Relaxed structures: P3121 Te(10-10) on P-3m1 Nd2O2Se(0001)

6 cells of Te(10-10) on 11 of Nd2O2Se(0001), with [2-423] along [5-4-10]; the film is strained by −1.6% and −3.3% in the plane and +3.8% along its normal. The learned potential PET-MAD placed the film on the substrate, for up to three pairs of terminations. DFT then relaxed up to 6 Å on each side of the interface, with the rest of the substrate held and the rest of the film rigid, and the same atoms of each slab alone.

The interface (Nd66O66Se33Te108), relaxed in r2SCAN+rVV10:
273
Lattice="-1.9953 10.3678 0 -13.967 -3.4559 0 0 0 57.6" pbc="T T F"
O -13.968 -1.154 6.555
O -9.978 -1.153 6.555
O -5.987 -1.154 6.555
O -11.973 2.302 6.555
O -7.982 2.302 6.555
O -3.992 2.302 6.555
O -13.968 5.758 6.555
O -9.978 5.758 6.555
O -5.987 5.758 6.555
O -1.997 5.758 6.555
O -3.992 9.214 6.555
Nd -11.974 -2.304 7.133
Nd -13.97 1.152 7.133
Nd -9.979 1.152 7.133
Nd -5.988 1.152 7.133
Nd -1.998 1.152 7.133
Nd -11.974 4.608 7.133
Nd -7.984 4.608 7.133
Nd -3.993 4.608 7.133
Nd -9.979 8.064 7.133
Nd -5.988 8.064 7.133
Nd -1.998 8.064 7.133
Se -11.973 0.004 9.237
Se -7.982 0.004 9.237
Se -3.991 0.004 9.237
Se -0.001 0.004 9.237
Se -13.968 3.46 9.237
Se -9.977 3.46 9.237
Se -5.987 3.46 9.237
Se -1.996 3.459 9.237
Se -11.973 6.915 9.237
Se -7.982 6.915 9.237
Se -3.991 6.915 9.237
Nd -13.967 -1.152 11.343
Nd -9.976 -1.152 11.343
Nd -5.986 -1.152 11.343
Nd -11.972 2.304 11.343
Nd -7.981 2.304 11.343
Nd -3.991 2.304 11.343
Nd -13.967 5.76 11.343
Nd -9.976 5.76 11.343
Nd -5.986 5.76 11.343
Nd -1.995 5.76 11.343
Nd -3.991 9.216 11.343
O -11.972 -2.304 11.947
O -13.967 1.152 11.947
O -9.976 1.152 11.947
O -5.986 1.152 11.947
O -1.995 1.152 11.947
O -11.972 4.608 11.947
O -7.981 4.608 11.947
O -3.991 4.608 11.947
O -9.976 8.064 11.947
O -5.986 8.064 11.947
O -1.995 8.064 11.947
O -13.967 -1.152 13.711
O -9.976 -1.152 13.711
O -5.986 -1.152 13.711
O -11.972 2.304 13.711
O -7.981 2.304 13.711
O -3.991 2.304 13.711
O -13.967 5.76 13.711
O -9.976 5.76 13.711
O -5.986 5.76 13.711
O -1.995 5.76 13.711
O -3.991 9.216 13.711
Nd -11.972 -2.304 14.316
Nd -13.967 1.152 14.316
Nd -9.976 1.152 14.316
Nd -5.986 1.152 14.316
Nd -1.995 1.152 14.316
Nd -11.972 4.608 14.316
Nd -7.981 4.608 14.316
Nd -3.991 4.608 14.316
Nd -9.976 8.064 14.316
Nd -5.986 8.064 14.316
Nd -1.995 8.064 14.316
Se -11.972 0 16.341
Se -7.981 0 16.341
Se -3.991 0 16.341
Se 0 0 16.341
Se -13.967 3.456 16.341
Se -9.976 3.456 16.341
Se -5.986 3.456 16.341
Se -1.995 3.456 16.341
Se -11.972 6.912 16.341
Se -7.981 6.912 16.341
Se -3.991 6.912 16.341
Nd -13.967 -1.152 18.366
Nd -9.976 -1.152 18.366
Nd -5.986 -1.152 18.366
Nd -11.972 2.304 18.366
Nd -7.981 2.304 18.366
Nd -3.991 2.304 18.366
Nd -13.967 5.76 18.366
Nd -9.976 5.76 18.366
Nd -5.986 5.76 18.366
Nd -1.995 5.76 18.366
Nd -3.991 9.216 18.366
O -11.972 -2.304 18.97
O -13.967 1.152 18.97
O -9.976 1.152 18.97
O -5.986 1.152 18.97
O -1.995 1.152 18.97
O -11.972 4.608 18.97
O -7.981 4.608 18.97
O -3.991 4.608 18.97
O -9.976 8.064 18.97
O -5.986 8.064 18.97
O -1.995 8.064 18.97
O -13.967 -1.152 20.734
O -9.976 -1.152 20.734
O -5.986 -1.152 20.734
O -11.972 2.304 20.734
O -7.981 2.304 20.734
O -3.991 2.304 20.734
O -13.967 5.76 20.734
O -9.976 5.76 20.734
O -5.986 5.76 20.734
O -1.995 5.76 20.734
O -3.991 9.216 20.734
Nd -11.967 -2.308 21.336
Nd -13.969 1.155 21.339
Nd -9.971 1.152 21.335
Nd -5.986 1.151 21.342
Nd -1.996 1.153 21.339
Nd -11.974 4.608 21.344
Nd -7.98 4.61 21.338
Nd -3.991 4.608 21.339
Nd -9.978 8.062 21.345
Nd -5.986 8.065 21.341
Nd -1.993 8.062 21.338
Se -11.945 -0.004 23.345
Se -7.98 -0.003 23.37
Se -3.993 -0.004 23.37
Se -13.979 3.462 23.355
Se -9.953 3.45 23.361
Se -5.989 3.459 23.372
Se -2.012 3.459 23.354
Se -15.954 6.911 23.36
Se -11.976 6.908 23.367
Se -7.973 6.905 23.375
Se -3.992 6.916 23.372
Nd -13.928 -1.111 25.314
Nd -11.952 2.3 25.346
Nd -9.974 -1.159 25.42
Nd -6.008 -1.164 25.412
Nd -7.977 2.294 25.417
Nd -4.018 2.305 25.403
Nd -9.982 5.737 25.402
Nd -13.973 5.756 25.429
Nd -5.976 5.761 25.403
Nd -2.006 5.757 25.415
Nd -3.964 9.231 25.368
O -5.985 1.123 25.937
O -13.975 1.161 25.88
O -2.001 1.184 25.946
O -11.993 4.577 25.906
O -3.99 4.591 25.948
O -9.99 8.023 25.931
O -11.96 -2.292 25.953
O -9.949 1.147 25.97
O -7.961 4.608 25.998
O -5.982 8.084 25.987
O -1.995 8.06 25.954
Te -0.671 1.196 28.317
Te -6.061 3.861 28.437
Te -4.393 7.699 28.37
Te -7.611 -0.063 28.596
Te -12.835 2.191 28.61
Te -11.164 6.329 28.644
Te -1.429 4.72 29.315
Te -3.212 0.633 29.405
Te -13.711 5.345 29.418
Te -10.138 -1.001 29.545
Te -6.889 6.995 29.524
Te -8.522 3.006 29.574
Te -4.213 3.105 30.401
Te -2.55 7.104 30.403
Te -12.888 -2.634 30.485
Te -5.869 -0.911 30.619
Te -11.185 1.414 30.706
Te -9.517 5.446 30.719
Te -13.873 0.147 32.485
Te -6.869 1.887 32.478
Te -12.21 4.206 32.499
Te -5.203 5.893 32.461
Te -10.543 8.235 32.495
Te -3.54 9.914 32.454
Te -9.382 0.984 33.533
Te -2.399 2.712 33.533
Te -14.703 3.288 33.533
Te -7.719 5.016 33.533
Te -13.04 7.319 33.533
Te -6.057 9.047 33.533
Te -12.137 -0.638 34.575
Te -5.154 1.09 34.575
Te -10.475 3.394 34.575
Te -3.491 5.122 34.575
Te -8.812 7.426 34.575
Te -1.828 9.154 34.575
Te -7.744 -0.137 36.487
Te -0.76 1.591 36.487
Te -13.065 2.167 36.487
Te -6.081 3.895 36.487
Te -11.402 6.199 36.487
Te -4.418 7.927 36.487
Te -10.213 -1.032 37.549
Te -3.23 0.696 37.549
Te -8.551 3 37.549
Te -1.567 4.728 37.549
Te -13.871 5.303 37.549
Te -6.888 7.031 37.549
Te -12.969 -2.654 38.59
Te -5.985 -0.926 38.59
Te -11.306 1.378 38.59
Te -4.322 3.106 38.59
Te -9.643 5.41 38.59
Te -2.66 7.138 38.59
Te -13.896 0.151 40.503
Te -6.912 1.879 40.503
Te -12.233 4.183 40.503
Te -5.25 5.911 40.503
Te -10.57 8.215 40.503
Te -3.587 9.943 40.503
Te -9.382 0.984 41.565
Te -2.399 2.712 41.565
Te -14.703 3.288 41.565
Te -7.719 5.016 41.565
Te -13.04 7.319 41.565
Te -6.057 9.047 41.565
Te -12.137 -0.638 42.606
Te -5.154 1.09 42.606
Te -10.475 3.394 42.606
Te -3.491 5.122 42.606
Te -8.812 7.426 42.606
Te -1.828 9.154 42.606
Te -7.744 -0.137 44.519
Te -0.76 1.591 44.519
Te -13.065 2.167 44.519
Te -6.081 3.895 44.519
Te -11.402 6.199 44.519
Te -4.418 7.927 44.519
Te -10.213 -1.032 45.581
Te -3.23 0.696 45.581
Te -8.551 3 45.581
Te -1.567 4.728 45.581
Te -13.871 5.303 45.581
Te -6.888 7.031 45.581
Te -13.046 -2.698 46.63
Te -6.062 -0.97 46.63
Te -11.383 1.334 46.63
Te -4.399 3.062 46.63
Te -9.72 5.366 46.63
Te -2.737 7.093 46.63
Te -14.196 0.07 48.668
Te -7.213 1.798 48.668
Te -12.534 4.102 48.668
Te -5.55 5.83 48.668
Te -10.871 8.134 48.668
Te -3.887 9.862 48.668
Te -9.697 0.9 49.783
Te -2.714 2.628 49.783
Te -15.018 3.204 49.783
Te -8.034 4.932 49.783
Te -13.355 7.236 49.783
Te -6.372 8.964 49.783
Te -12.522 -0.784 50.756
Te -5.539 0.944 50.756
Te -10.86 3.248 50.756
Te -3.876 4.976 50.756
Te -9.197 7.28 50.756
Te -2.213 9.008 50.756

The strained slab of P3121 Te(10-10) alone (Te108), relaxed in r2SCAN+rVV10:
108
Lattice="-1.9953 10.3678 0 -13.967 -3.4559 0 0 0 35.84" pbc="T T F"
Te -7.569 -0.218 6.786
Te -0.584 1.51 6.785
Te -12.888 2.087 6.785
Te -5.906 3.814 6.786
Te -11.226 6.118 6.785
Te -4.243 7.847 6.786
Te -10.072 -1.066 7.766
Te -3.087 0.662 7.767
Te -8.409 2.966 7.765
Te -1.424 4.694 7.767
Te -13.729 5.27 7.768
Te -6.746 6.999 7.765
Te -12.842 -2.703 8.848
Te -5.859 -0.974 8.848
Te -11.18 1.329 8.848
Te -4.196 3.057 8.848
Te -9.517 5.361 8.848
Te -2.533 7.089 8.848
Te -13.933 0.091 10.842
Te -6.95 1.819 10.842
Te -12.271 4.123 10.842
Te -5.287 5.851 10.842
Te -10.608 8.155 10.842
Te -3.624 9.883 10.842
Te -9.463 0.935 11.892
Te -2.48 2.663 11.892
Te -14.784 3.239 11.892
Te -7.8 4.967 11.892
Te -13.121 7.271 11.892
Te -6.138 8.999 11.892
Te -12.218 -0.686 12.933
Te -5.235 1.042 12.933
Te -10.556 3.346 12.933
Te -3.572 5.073 12.933
Te -8.893 7.377 12.933
Te -1.909 9.105 12.933
Te -7.825 -0.186 14.845
Te -0.841 1.542 14.845
Te -13.146 2.118 14.845
Te -6.162 3.846 14.845
Te -11.483 6.15 14.845
Te -4.499 7.878 14.845
Te -10.295 -1.081 15.908
Te -3.311 0.647 15.908
Te -8.632 2.951 15.908
Te -1.648 4.679 15.908
Te -13.953 5.255 15.908
Te -6.969 6.983 15.908
Te -13.05 -2.702 16.949
Te -6.066 -0.975 16.949
Te -11.387 1.33 16.949
Te -4.404 3.057 16.949
Te -9.724 5.361 16.949
Te -2.741 7.089 16.949
Te -13.977 0.102 18.861
Te -6.993 1.83 18.861
Te -12.314 4.134 18.861
Te -5.331 5.862 18.861
Te -10.651 8.166 18.861
Te -3.668 9.894 18.861
Te -9.463 0.935 19.924
Te -2.48 2.663 19.924
Te -14.784 3.239 19.924
Te -7.8 4.967 19.924
Te -13.121 7.271 19.924
Te -6.138 8.999 19.924
Te -12.218 -0.686 20.965
Te -5.235 1.042 20.965
Te -10.556 3.346 20.965
Te -3.572 5.073 20.965
Te -8.893 7.377 20.965
Te -1.909 9.105 20.965
Te -7.825 -0.186 22.877
Te -0.841 1.542 22.877
Te -13.146 2.118 22.877
Te -6.162 3.846 22.877
Te -11.483 6.15 22.877
Te -4.499 7.878 22.877
Te -10.295 -1.081 23.939
Te -3.311 0.647 23.939
Te -8.632 2.951 23.939
Te -1.648 4.679 23.939
Te -13.953 5.255 23.939
Te -6.969 6.983 23.939
Te -13.127 -2.747 24.988
Te -6.143 -1.019 24.988
Te -11.464 1.285 24.988
Te -4.481 3.013 24.988
Te -9.801 5.317 24.988
Te -2.818 7.045 24.988
Te -14.277 0.021 27.026
Te -7.294 1.749 27.026
Te -12.615 4.053 27.026
Te -5.631 5.781 27.026
Te -10.952 8.085 27.026
Te -3.969 9.813 27.026
Te -9.778 0.851 28.142
Te -2.795 2.579 28.142
Te -15.099 3.155 28.142
Te -8.116 4.883 28.142
Te -13.436 7.187 28.142
Te -6.453 8.915 28.142
Te -12.603 -0.832 29.115
Te -5.62 0.895 29.115
Te -10.941 3.199 29.115
Te -3.957 4.927 29.115
Te -9.278 7.231 29.115
Te -2.295 8.959 29.115
